Relaxed structures: AuLa on amorphous ZrO2

The learned potential PET-MAD made the oxide and the electrode by melting and quenching. DFT then relaxed the atoms toward forces of 0.1 eV/Å.

A periodic stack of oxide and electrode (Au23La22O84Zr42), relaxed in r2SCAN:
171
Lattice="10.5 0 0 0 10.5 0 0 0 26.4107" pbc="T T T"
Zr 10.092 9.568 0.116
Zr 3.408 9.809 0.129
Zr 3.288 2.909 0.157
Zr 1.042 6.078 0.412
O 8.407 8.449 0.378
Zr 6.7 1.181 0.887
Zr 9.992 2.543 0.963
O 4.701 8.474 0.996
O 5.173 2.95 1.104
O 0.243 0.567 1.338
O 0.224 7.934 1.325
O 3.26 0.923 1.374
O 7.961 2.96 1.357
O 0.325 4.374 1.393
Zr 6.517 4.579 1.46
O 4.906 6.056 1.524
Zr 6.688 8.159 1.459
O 7.057 9.977 1.995
O 2.728 3.328 2.086
O 7.662 6.27 2.111
O 2.495 9.122 2.205
O 2.096 6.245 2.327
Zr 3.806 7.456 2.628
Zr 1.76 0.581 2.773
O 5.939 1.445 2.842
O 0.292 2.431 3.114
Zr 4.391 2.792 3.201
Zr 1.35 4.311 3.321
Zr 0.839 7.841 3.266
O 5.658 7.865 3.438
O 5.877 4.231 3.471
O 0.101 5.923 3.806
Zr 8.558 6.128 3.915
O 0.771 9.822 4.042
O 8.867 0.781 4.079
O 3.03 1.374 4.149
O 9.352 8.035 4.103
O 3.176 4.309 4.345
Zr 6.83 0.755 4.49
O 8.514 4.174 4.456
O 2.7 7.704 4.469
Zr 9.634 2.502 4.965
O 5.165 10.038 5.021
O 5.248 2.33 5.154
O 0.835 3.662 5.308
O 7.024 6.287 5.267
Zr 6.095 8.177 5.445
Zr 9.66 9.668 5.385
Zr 6.482 4.051 5.502
O 7.609 9.554 5.5
O 7.616 2.228 5.799
Zr 3.959 0.905 5.976
Zr 2.679 4.166 6.269
O 9.987 1.001 6.449
Zr 2.581 7.905 6.502
O 0.666 8.683 6.55
O 4.764 4.617 6.571
O 4.665 7.686 6.728
O 1.914 5.99 6.791
O 2.737 2.241 6.975
O 3.146 9.935 7.161
La 1.185 0.583 8.004
Au 8.088 4.49 7.984
La 7.88 1.31 8.06
Au 7.819 8.61 8.121
La 10.471 6.605 8.296
La 5.419 5.983 8.363
La 4.787 9.709 9.092
Au 10.245 3.174 9.266
Au 2.7 7.242 9.658
Au 0.693 9.075 10.324
La 2.281 4.051 10.54
Au 2.672 0.886 10.713
La 8.158 8.506 11.021
Au 7.3 1.057 11.143
La 7.973 4.288 11.068
Au 5.227 7.55 11.131
Au 5.007 4.827 11.306
Au 0.004 6.277 11.376
La 10.277 1.214 11.835
La 4.835 2.048 12.484
La 2.849 8.887 12.693
Au 10.355 8.672 13.134
Au 6.076 9.035 13.35
Au 1.944 2.434 13.397
Au 7.887 4.173 14.109
La 0.522 4.966 14.097
La 5.165 5.829 14.144
La 7.523 0.971 14.466
La 8.377 7.257 14.913
Au 3.508 0.741 15.028
Au 2.674 7.205 15.266
Au 5.362 3.12 15.428
Au 9.965 2.398 15.598
La 0.675 10.106 15.659
La 5.053 8.994 16.247
Au 0.302 6.865 16.637
Au 1.128 4.06 17.127
Au 7.848 0.632 17.355
La 7.665 3.9 17.422
Au 6.644 6.778 17.373
La 3.95 5.375 17.766
La 4.715 1.602 18.029
Au 2.427 10.023 18.052
La 9.027 8.6 18.522
La 10.465 1.682 18.884
O 5.855 3.511 18.905
Zr 0.481 5.708 19.259
O 2.459 6.087 19.522
O 8.733 5.582 19.709
O 0.282 7.644 19.88
O 4.995 5.738 19.992
O 5.644 0.557 20.181
O 8.479 2.258 20.291
O 3.743 2.356 20.281
Zr 6.896 6.71 20.271
O 0.469 3.719 20.353
O 7.523 8.613 20.352
Zr 1.147 9.344 20.534
Zr 7.607 0.402 20.605
O 1.584 0.954 20.755
Zr 5.218 3.799 20.819
O 9.657 10.061 20.79
O 3.192 8.904 20.983
Zr 3.891 0.336 21.142
Zr 3.573 6.851 21.054
Zr 8.87 4.119 21.203
Zr 2.049 2.889 21.425
O 6.915 4.87 21.548
O 3.412 4.484 21.755
O 5.455 7.506 21.756
O 10.048 5.334 22.268
O 5.681 2.787 22.569
O 0.984 9.067 22.608
O 7.944 0.495 22.697
O 2.538 6.75 22.712
O 3.078 1.419 22.794
Zr 9.449 9.504 22.838
O 5.171 10.252 22.85
O 8.593 3.266 23.073
O 1.284 3.298 23.399
O 7.762 8.374 23.421
Zr 5.67 8.375 23.515
Zr 2.938 4.989 23.878
O 4.921 5.881 23.902
O 10.228 0.579 23.974
Zr 6.342 4.338 23.991
O 7.963 5.549 24.048
Zr 4.996 1.426 24.102
Zr 9.923 4.712 24.158
Zr 1.565 1.372 24.345
Zr 8.49 1.694 24.337
Zr 1.843 7.917 24.27
O 4.2 3.357 24.613
O 1.145 5.888 24.625
O 3.911 8.53 24.622
O 10.049 8.39 24.704
O 6.671 2.363 24.985
Zr 8.301 7.256 25.125
O 3.365 1.074 25.286
O 9.537 3.111 25.419
O 1.539 9.861 25.522
O 6.305 7.65 25.562
O 5.521 0.224 25.945
O 9.63 5.926 25.932
Zr 4.402 6.613 25.881
O 6.209 4.964 25.962
O 1.339 2.373 26.082
O 2.922 4.925 26.156
O 8.602 0.71 26.268
O 2.477 7.538 26.348

A periodic stack of oxide and electrode (Au23La22O84Zr42), relaxed in r2SCAN:
171
Lattice="10.5 0 0 0 10.5 0 0 0 26.5628" pbc="T T T"
Zr 7.319 0.861 0.037
Zr 2.084 3.391 0.144
Zr 7.043 5.751 0.412
Zr 9.41 3.273 0.711
O 3.349 7.05 0.781
O 0.586 4.701 1.036
O 2.912 1.701 1.113
Zr 9.17 8.747 1.107
O 0.458 2.231 1.346
O 5.522 1.216 1.375
Zr 2.012 8.649 1.371
O 0.295 7.217 1.469
O 3.429 4.179 1.569
O 7.795 2.513 1.677
O 8.59 5.015 1.673
O 7.981 10.316 1.712
O 0.311 9.805 1.779
O 5.905 5.248 2.01
Zr 3.897 5.938 2.573
O 8.199 7.679 2.557
Zr 4.099 2.6 2.672
O 2.75 10.129 2.674
Zr 10.4 5.707 2.78
Zr 0.907 0.911 2.88
O 2.681 7.696 3.199
Zr 7.372 1.083 3.253
Zr 7.412 4.158 3.293
O 9.495 1.217 3.575
O 1.773 5.376 3.552
O 2.336 2.349 3.674
O 5.935 2.648 3.671
O 5.117 7.257 3.768
O 6.239 9.692 3.818
Zr 4.159 9.281 3.914
O 9.445 4.282 4.008
O 4.145 4.431 4.06
Zr 7.132 7.941 4.284
O 10.321 6.96 4.378
O 4.213 0.784 4.733
O 7.286 5.739 4.717
O 0.865 10.321 4.901
Zr 2.185 4.016 5.134
Zr 1.795 7.138 5.078
O 7.372 1.26 5.364
Zr 9.289 2.249 5.399
O 3.154 8.876 5.561
O 0.873 2.478 5.66
Zr 2.374 0.985 5.814
Zr 9.261 5.647 5.803
Zr 5.237 5.721 5.82
O 8.547 8.393 5.78
Zr 5.582 1.951 5.889
O 3.205 5.948 5.891
O 0.753 5.268 6.131
O 6.016 7.572 6.189
O 3.444 2.831 6.275
Zr 10.204 9.463 6.388
O 8.654 3.821 6.481
O 5.898 3.906 6.487
O 1.022 7.878 6.816
O 9.405 0.739 6.87
O 8.81 6.18 7.689
La 3.369 8.675 7.903
La 7.247 8.081 8.082
Au 5.716 0.608 8.344
Au 1.721 0.629 8.475
La 7.439 4.273 8.497
La 3.669 3.065 8.608
La 0.571 6.169 8.675
Au 4.955 6.067 8.898
La 8.905 0.968 9.119
Au 0.568 3.16 9.088
Au 0.043 9 9.41
Au 5.017 8.55 10.527
La 5.817 1.031 11.336
Au 7.107 6.441 11.269
Au 1.826 6.89 11.433
Au 3.018 2.437 11.54
Au 7.599 3.388 11.546
La 2.305 9.941 11.46
La 4.481 5.127 11.744
La 0.123 3.467 11.951
La 9.406 8.1 12.092
Au 9.093 0.705 12.514
La 5.523 8.431 13.524
La 7.773 5.224 14.142
Au 2.798 9.55 14.36
La 2.273 6.49 14.451
La 2.835 2.227 14.619
Au 5.065 4.113 14.621
La 7.089 1.683 14.828
Au 7.959 9.207 14.804
Au 10.235 2.904 14.872
Au 9.938 7.054 15.03
La 0.05 10.256 15.409
Au 5.362 6.609 15.963
Au 8.061 3.741 16.938
La 0.463 4.746 17.235
La 3.973 9.413 17.271
Au 6.75 10.374 17.292
La 7.932 7.528 17.435
Au 3.133 6.368 17.508
Au 2.811 2.073 17.557
Au 0.612 7.795 17.552
La 5.141 3.917 18.071
Au 1.291 10.481 18.363
La 8.875 1.007 18.951
O 1.007 4.612 19.47
O 8.291 8.812 19.528
O 4.351 9.106 19.496
O 3.73 4.465 20.056
Zr 10.241 8.422 20.101
O 5.862 2.872 20.151
Zr 2.401 6.043 20.248
Zr 6.302 9.419 20.227
O 8.849 3.041 20.3
O 1.781 8.05 20.666
O 9.658 6.428 20.769
Zr 2.962 9.8 20.806
O 10.136 10.398 20.759
O 7.488 0.618 20.957
Zr 10.447 4.062 21.048
O 6.34 7.593 21.029
Zr 4.141 2.967 21.299
O 2.852 1.426 21.38
Zr 7.274 2.942 21.612
O 4.895 10.12 21.708
O 3.702 6.456 21.884
O 1.373 5.316 21.953
Zr 9.013 0.076 22.428
O 0.525 2.633 22.389
O 6.182 4.559 22.439
Zr 5.601 6.596 22.562
O 9.779 8.551 22.627
O 5.575 2.139 22.733
O 9.125 4.426 22.697
Zr 9.268 6.488 22.705
O 2.1 9.837 22.724
O 8.36 1.935 23.091
O 3.392 3.652 23.093
Zr 1.934 1.352 23.286
O 7.392 9.816 23.438
Zr 5.511 0.186 23.535
Zr 2.606 5.653 23.586
O 7.534 6.858 23.595
O 0.093 0.338 23.821
O 5.324 8.284 23.855
O 0.312 6.656 24.02
Zr 0.893 8.771 23.989
Zr 9.8 2.919 24.149
O 3.646 0.686 24.308
O 2.659 7.661 24.286
Zr 5.262 3.634 24.394
O 4.552 5.712 24.363
O 1.185 2.49 24.993
Zr 7.236 8.368 24.965
O 6.018 1.724 25.191
O 9.623 4.479 25.513
O 1.925 5.163 25.48
Zr 4.176 7.978 25.604
O 3.868 3.003 25.718
O 6.666 4.396 25.673
O 5.74 9.875 25.702
O 8.848 1.988 25.805
O 8.426 9.693 25.939
O 0.666 8.42 25.989
Zr 0.239 6.213 26.084
Zr 4.231 0.958 26.33
O 8.649 7.092 26.262
O 6.016 7.342 26.33
O 3.217 9.555 26.525

A periodic stack of oxide and electrode (Au23La22O84Zr42), relaxed in r2SCAN:
171
Lattice="10.5 0 0 0 10.5 0 0 0 25.7702" pbc="T T T"
Zr 7.672 9.341 -0.002
O 2.033 8.229 0.101
Zr 7.357 2.017 0.187
Zr 4.736 4.197 0.272
O 8.991 3.436 0.382
O 1.018 0.656 0.685
O 2.943 5.404 0.665
O 5.918 5.739 0.77
O 9.905 8.959 0.762
O 6.122 0.053 0.903
O 8.668 0.641 0.886
O 1.247 3.184 1.428
O 3.533 10.296 1.363
O 0.633 6.381 1.567
O 6.688 3.314 1.69
O 8.377 5.751 1.807
O 7.466 8.373 1.822
Zr 2.73 1.717 1.861
O 4.876 8.124 1.931
Zr 2.744 8.232 1.947
O 4.02 3.413 2.078
Zr 10.222 0.231 2.204
Zr 8.746 3.643 2.431
Zr 1.837 4.94 2.416
Zr 9.459 7.605 2.415
Zr 6.379 6.82 2.459
O 1.149 9.153 2.841
Zr 5.344 10.048 2.789
O 6.808 1.055 3.278
O 2.776 6.597 3.27
O 1.37 1.224 3.403
O 4.248 1.235 3.365
Zr 5.661 2.783 3.363
O 9.386 1.822 3.502
O 10.345 4.424 3.473
O 9.166 9.513 3.462
O 3.618 9.142 3.897
O 7.518 3.969 4.027
O 7.935 7.096 3.997
O 2.211 3.809 4.269
O 5.377 6.777 4.296
O 6.344 9.529 4.633
Zr 8.065 0.21 4.714
Zr 1.99 10.17 4.671
Zr 0.443 2.822 4.776
Zr 9.07 5.585 4.86
O 5.09 3.797 4.993
Zr 3.513 7.303 5.047
Zr 6.674 7.61 5.738
O 1.8 8.375 5.703
O 0.208 0.102 5.774
O 7.167 1.642 5.922
O 9.509 3.744 5.919
O 2.988 0.715 6.077
Zr 3.348 3.825 6.149
O 7.351 5.644 6.079
O 10.144 6.506 6.253
O 8.257 9.014 6.305
Zr 6.831 3.621 6.367
O 3.129 5.779 6.394
O 4.745 8.267 6.456
Zr 10.336 8.543 6.456
O 1.462 2.983 6.609
La 5.163 0.33 6.709
O 4.924 2.865 7.236
La 0.181 4.867 7.836
La 1.486 0.923 7.959
Au 6.463 6.193 8.339
La 3.596 7.343 8.494
Au 0.433 8.467 9.123
Au 8.077 4.135 9.175
Au 7.572 1.41 9.279
La 7.89 8.956 9.263
Au 4.035 0.017 9.444
La 4.847 2.968 9.575
Au 2.178 4.528 10.05
La 10.251 2.352 10.678
La 6.04 5.935 11.147
Au 5.059 8.777 11.274
La 9.986 6.391 11.531
La 2.038 9.543 11.72
Au 9.594 9.801 11.741
Au 2.707 1.968 11.792
Au 8.074 3.647 12.122
La 6.984 0.719 12.221
Au 7.491 7.952 12.646
Au 5.2 3.616 12.766
La 2.299 4.652 13.267
Au 1.407 7.444 13.802
La 4.55 7.688 14.175
La 0.027 1.926 14.261
La 4.164 1.595 14.638
La 7.495 5.101 14.655
La 9.262 8.858 14.986
Au 1.896 10.031 14.953
Au 7.754 1.125 15.137
Au 10.347 5.629 15.337
Au 4.409 4.822 15.572
Au 1.817 3.634 16.099
Au 6.656 7.995 16.282
Au 4.51 9.761 16.516
Au 6.345 2.99 16.622
Au 10.217 0.604 17.312
La 1.546 8.063 17.324
La 9.323 3.659 17.72
Au 8.879 6.836 17.682
La 7.083 0.168 17.951
La 2.853 1.501 18.105
La 6.191 5.706 18.253
O 1.715 6.047 18.563
O 2.364 9.622 18.971
O 4.383 7.163 19.138
O 4.454 4.095 19.225
O 5.027 1.038 19.266
Zr 4.371 9.207 19.307
O 7.358 3.701 19.549
O 10.394 8.257 19.648
Zr 3.275 5.634 19.85
O 9.968 4.339 19.95
Zr 0.355 6.32 20.042
O 6.421 9.213 20.012
Zr 0.466 10.237 20.114
Zr 5.596 2.712 20.219
O 1.934 1.451 20.34
Zr 8.22 8.114 20.294
O 6.859 6.297 20.569
Zr 0.47 2.852 21.02
O 1.776 4.595 21.015
O 2.083 7.201 20.959
Zr 8.231 4.631 21.195
O 9.098 9.851 21.16
O 4.018 9.856 21.269
O 9.381 6.561 21.533
O 6.74 1.145 21.705
O 4.172 2.638 21.723
O 4.211 5.51 21.67
O 1.452 9.811 21.832
O 6.421 3.932 21.922
O 9.214 2.974 22.079
Zr 2.827 0.893 22.21
Zr 5.872 9.758 22.249
Zr 5.921 6.375 22.348
O 7.281 8.167 22.305
Zr 8.939 0.873 22.542
Zr 2.601 8.175 22.608
O 4.694 7.952 22.733
O 1.738 2.541 22.864
Zr 2.794 4.447 22.865
O 7.675 5.701 23.244
O 4.656 0.821 23.288
Zr 5.815 2.594 23.322
Zr 9.019 7.45 23.452
O 2.625 6.374 23.636
O 0.614 7.941 23.733
O 7.589 1.61 24.04
O 4.377 4.097 24.04
O 2.648 10.022 24.032
O 10.493 1.05 24.067
O 9.017 9.501 24.054
O 6.077 9.616 24.381
O 1.344 4.379 24.471
O 9.786 5.992 24.785
O 6.696 3.889 24.877
Zr 0.579 9.7 24.916
Zr 1.02 2.51 25.106
O 7.712 7.42 25.109
Zr 4.469 0.169 25.244
Zr 1.279 6.332 25.227
O 2.91 2.002 25.54
O 5.307 2.05 25.458
Zr 7.931 5.347 25.468

A periodic stack of oxide and electrode (Au23La22O84Zr42), relaxed in r2SCAN:
171
Lattice="10.5 0 0 0 10.5 0 0 0 26.059" pbc="T T T"
O 8.744 2.276 0.036
Zr 6.556 1.563 0.17
Zr 2.895 5.542 0.163
Zr 7.214 5.382 0.256
Zr 3.863 9.242 0.293
O 7.956 10.4 0.309
O 1.063 5.927 1.05
O 8.313 7.109 1.054
O 3.459 7.294 1.119
O 0.225 3.462 1.244
O 10.441 0.682 1.321
O 2.554 10.146 1.403
O 4.984 1.261 1.539
O 2.951 4.021 1.549
O 0.038 8.404 1.544
O 5.481 8.916 1.663
O 7.936 4.269 1.945
O 5.74 5.885 1.987
Zr 9.252 2.28 2.141
O 7.343 1.534 2.211
Zr 0.978 10.064 2.642
Zr 1.18 4.646 2.682
Zr 3.655 2.143 2.771
Zr 9.138 7.588 2.892
Zr 4.45 7.271 2.965
Zr 6.226 10.449 3.007
O 8.026 9.21 3.252
Zr 6.572 4.653 3.376
O 1.989 1.141 3.566
O 2.761 6.05 3.648
O 9.927 0.931 3.686
O 4.908 3.444 3.699
O 10.129 3.539 3.709
O 0.035 6.129 3.735
O 4.58 0.67 3.98
O 2.838 8.638 3.98
O 7.882 6.303 4.056
O 2.24 3.545 4.197
O 5.5 8.64 4.228
O 10.488 8.768 4.217
O 5.264 5.995 4.611
O 7.204 0.674 4.799
Zr 0.711 2.142 4.971
O 7.565 3.689 4.99
Zr 1.545 7.314 4.97
Zr 8.926 10.127 5.049
Zr 3.698 4.62 5.229
Zr 9.253 5.016 5.249
Zr 4.056 9.764 5.456
Zr 6.53 7.305 5.732
Zr 6.518 2.17 6.041
O 10.155 0.776 6.168
O 10.358 3.597 6.255
O 2.679 6.084 6.31
O 0.028 6.308 6.299
O 7.985 8.75 6.317
O 5.043 3.582 6.489
O 5.078 0.726 6.64
O 7.894 5.937 6.679
O 5.101 8.518 6.737
Au 1.777 9.407 7.269
La 1.203 4.622 7.768
La 9.43 7.585 7.864
La 3.635 2.055 7.98
La 6.392 4.887 8.191
La 3.614 7.421 8.237
La 10.244 1.021 8.411
La 6.363 9.898 8.402
Au 7.425 2.163 8.753
Au 3.613 10.207 10.033
Au 10.378 5.925 10.255
Au 1.93 2.05 10.551
Au 5.179 6.404 10.624
La 0.886 8.917 10.881
Au 8.366 10.289 10.864
Au 7.139 4.277 11.172
La 5.569 1.715 11.419
La 9.701 2.926 11.529
La 2.595 5.048 11.539
La 7.928 7.146 11.783
La 4.623 8.793 12.68
Au 0.137 6.703 13.078
La 2.124 1.368 13.668
Au 4.219 3.705 13.66
Au 1.781 8.815 13.821
Au 0.491 4.138 14.098
La 7.176 3.716 14.224
La 8.025 9.769 14.265
Au 5.513 0.929 14.374
Au 9.705 1.663 14.498
Au 6.43 7.023 14.546
La 2.518 6.191 15.271
Au 3.453 9.998 15.868
Au 2.911 3.119 16.037
Au 5.367 5.021 16.29
La 0.623 9.471 16.932
Au 8.52 0.818 16.986
La 8.292 6.033 16.993
La 0.172 3.079 17.105
Au 7.466 3.215 17.275
La 5.075 8.083 17.416
Au 7.884 8.799 17.494
Au 0.689 6.119 17.64
La 4.841 1.664 17.85
Au 3.308 5.261 18.085
O 7.259 5.832 19.237
O 0.553 9.989 19.206
O 5.587 0.033 19.437
O 0.595 2.849 19.515
O 2.988 1.198 19.747
O 5.104 7.904 19.739
Zr 7.741 0.013 19.783
O 5.041 3.377 19.843
O 2.654 8.33 19.915
Zr 7.027 3.844 19.965
O 0.321 6.661 20.115
O 7.48 1.931 20.409
Zr 0.338 4.696 20.412
Zr 6.992 7.317 20.421
Zr 0.858 1.106 20.53
Zr 3.619 6.654 20.505
Zr 3.943 9.921 20.55
Zr 0.571 8.504 20.62
O 8.645 8.755 20.645
O 8.885 4.404 20.921
Zr 3.517 2.799 20.968
O 2.463 4.748 20.977
O 9.518 0.725 21.162
O 5.321 6.299 21.707
O 1.901 9.94 21.691
O 4.37 1.148 22.011
O 7.055 10.351 21.997
O 1.694 2.207 22.084
O 4.544 8.975 22.245
O 6.863 3.627 22.259
O 7.962 6.918 22.298
O 2.635 7.022 22.327
Zr 8.093 1.741 22.447
O 0.239 5.12 22.559
O 0.067 8.43 22.617
Zr 8.555 8.956 22.811
O 3.715 3.585 22.872
Zr 8.541 5.019 22.913
Zr 2.158 5.173 23.127
Zr 5.312 10.48 23.447
O 9.186 3.12 23.515
Zr 2.095 8.742 23.487
O 9.011 0.271 23.718
Zr 5.308 7.014 23.689
Zr 5.513 3.598 23.943
O 6.637 8.681 23.884
O 6.633 1.659 23.993
Zr 2.564 1.928 23.995
O 6.8 5.298 24.141
O 3.122 10.438 24.247
O 4.117 5.399 24.494
O 3.819 8.09 24.613
O 1.589 6.577 24.691
O 1.806 3.908 24.795
O 0.729 1.535 24.873
O 4.348 2.149 24.895
O 8.974 8.412 24.938
O 9.274 5.348 25.173
O 0.932 9.064 25.169
Zr 10.272 3.387 25.292
Zr 9.917 0.017 25.514
O 5.547 10.21 25.525
O 6.015 6.967 25.712
Zr 10.491 7.226 25.845
O 6.228 3.598 25.955
Zr 7.13 8.637 25.957

A periodic stack of oxide and electrode (Au23La22O84Zr42), relaxed in r2SCAN:
171
Lattice="10.5 0 0 0 10.5 0 0 0 26.1259" pbc="T T T"
Zr 5.052 0.287 0.026
Zr 2.69 7.571 0.112
O 1.091 9.033 0.124
Zr 2.18 2.207 0.309
Zr 7.583 2.93 0.454
Zr 10 10.207 0.605
Zr 10.107 5.301 0.655
O 3.455 3.769 0.927
O 3.899 8.98 0.87
O 1.331 6.304 1.135
O 6.356 9.534 1.138
O 3.513 1.047 1.337
O 0.929 3.638 1.297
O 8.791 1.382 1.407
O 6.195 4.218 1.505
O 3.88 6.397 1.541
O 6.151 1.61 1.62
O 0.893 1.034 1.739
O 6.773 7.087 1.707
O 8.816 3.998 1.966
O 9.475 6.493 2.343
O 9.036 9.365 2.26
Zr 2.437 5.023 2.389
Zr 5.062 8.013 2.368
Zr 7.393 0.149 2.559
Zr 7.614 5.579 2.742
Zr 10.316 2.54 2.838
Zr 2.464 0.288 2.97
Zr 5.529 2.916 3.184
O 3.635 9.131 3.529
O 3.89 4.098 3.662
O 0.629 4.302 3.685
O 6.265 9.234 3.736
Zr 9.662 8.007 3.768
O 0.915 9.407 3.819
O 4.059 1.506 3.854
O 1.487 1.858 4.016
O 6.904 4.121 4.12
O 2.481 6.322 4.065
O 5.264 6.836 4.055
O 6.647 1.301 4.167
O 9.396 1.236 4.277
O 8.081 6.667 4.426
Zr 4.781 10.398 4.979
Zr 2.411 8.259 5.057
O 8.62 9.066 5.2
O 0.286 7.188 5.344
Zr 4.185 5.522 5.363
Zr 0.655 0.452 5.48
Zr 3.04 2.491 5.521
Zr 0.646 5.209 5.507
Zr 6.707 7.861 5.475
Zr 7.943 0.6 5.753
O 2.416 4.409 5.99
O 4.883 3.577 6.071
O 9.439 4.259 6.09
Zr 7.403 4.426 6.207
O 6.069 5.957 6.199
O 6.33 9.923 6.313
O 3.414 7.081 6.485
O 4.145 1.042 6.628
O 1.353 1.96 6.629
O 1.393 9.312 6.576
O 7.513 2.343 6.735
O 9.627 0.436 6.936
La 10.035 8.464 7.696
La 4.022 8.974 7.892
La 9.941 2.63 8.031
La 5.495 2.286 8.077
Au 7.014 7.188 8.231
Au 1.057 5.519 8.519
Au 7.421 4.65 9.224
Au 1.621 7.971 9.966
Au 9.363 0.273 10.313
Au 5.186 0.435 10.385
Au 2.085 3.582 10.382
La 4.482 5.635 10.358
La 7.153 8.604 10.739
La 1.986 0.448 10.913
La 9.9 5.529 11.127
Au 4.042 8.516 11.295
La 7.382 2.56 11.46
Au 10.348 2.489 11.725
Au 4.354 2.769 11.871
Au 10.012 8.51 11.942
Au 2.189 6.19 12.197
Au 6.784 5.566 12.364
La 5.05 0.216 13.665
La 1.986 3.533 13.789
Au 9.038 4.126 13.776
La 9.217 0.468 13.945
Au 2.014 0.11 13.954
La 4.656 7.263 14.005
La 8.396 7.221 14.543
La 1.054 7.578 14.612
La 6.039 3.979 14.956
Au 3.957 1.901 15.899
Au 3.401 5.435 15.987
Au 6.343 8.964 15.997
Au 9.323 2.42 16.243
Au 3.331 8.861 16.34
Au 9.809 5.433 16.423
La 1.28 0.588 16.91
Au 1.372 3.657 16.858
La 6.704 1.076 17.455
Au 7.499 4.169 17.57
La 5.582 6.698 18.07
La 1.495 6.784 18.282
O 2.375 0.507 18.951
La 3.509 2.924 19.01
Zr 3.931 9.563 19.014
O 5.029 1.001 19.145
La 9.15 9.46 19.343
O 3.604 7.428 19.489
O 7.694 0.721 19.862
O 1.973 4.967 19.924
O 10.312 6.71 19.927
O 4.846 4.802 19.962
O 7.018 6.555 19.994
O 8.878 3.792 20.336
Zr 6.889 4.508 20.404
O 0.914 8.998 20.373
O 10.312 0.922 20.463
Zr 0.018 4.887 20.777
Zr 1.748 0.354 21.009
Zr 5.867 0.571 21.028
Zr 3.515 5.928 21.039
O 3.019 2.024 21.097
O 3.95 9.86 21.068
Zr 8.697 1.881 21.274
O 6.457 2.69 21.291
O 8.678 8.655 21.498
Zr 6.843 7.369 21.822
Zr 0.137 7.808 21.823
O 1.75 6.553 22.165
O 4.75 7.291 22.153
O 9.526 6.035 22.263
O 6.386 9.403 22.272
O 0.525 3.794 22.446
O 6.881 5.315 22.355
O 3.274 4.405 22.457
O 1.399 1.22 22.94
O 4.966 1.209 22.877
Zr 4.35 9.136 23.046
O 9.353 0.916 23.072
Zr 3.223 2.35 23.116
O 8.449 3.263 23.112
O 10.456 9.033 23.435
Zr 8.259 9.742 23.353
Zr 6.404 2.712 23.528
Zr 1.789 5.171 23.726
O 7.711 7.497 23.783
Zr 10.31 2.496 23.946
Zr 8.464 5.39 23.989
Zr 1.547 10.029 24.253
O 4.604 3.375 24.412
O 2.919 8.458 24.373
O 1.81 3.232 24.615
O 0.064 5.625 24.721
O 5.609 9.427 24.751
O 3.23 0.877 24.946
O 6.848 4.231 25.03
O 3.069 5.807 25.104
O 6.695 1.551 25.215
O 0.419 1.069 25.386
O 8.537 9.543 25.439
O 9.326 3.546 25.539
O 5.531 6.711 25.466
Zr 7.049 7.874 25.847
Zr 4.852 4.873 25.876
O 8.412 6.23 25.948
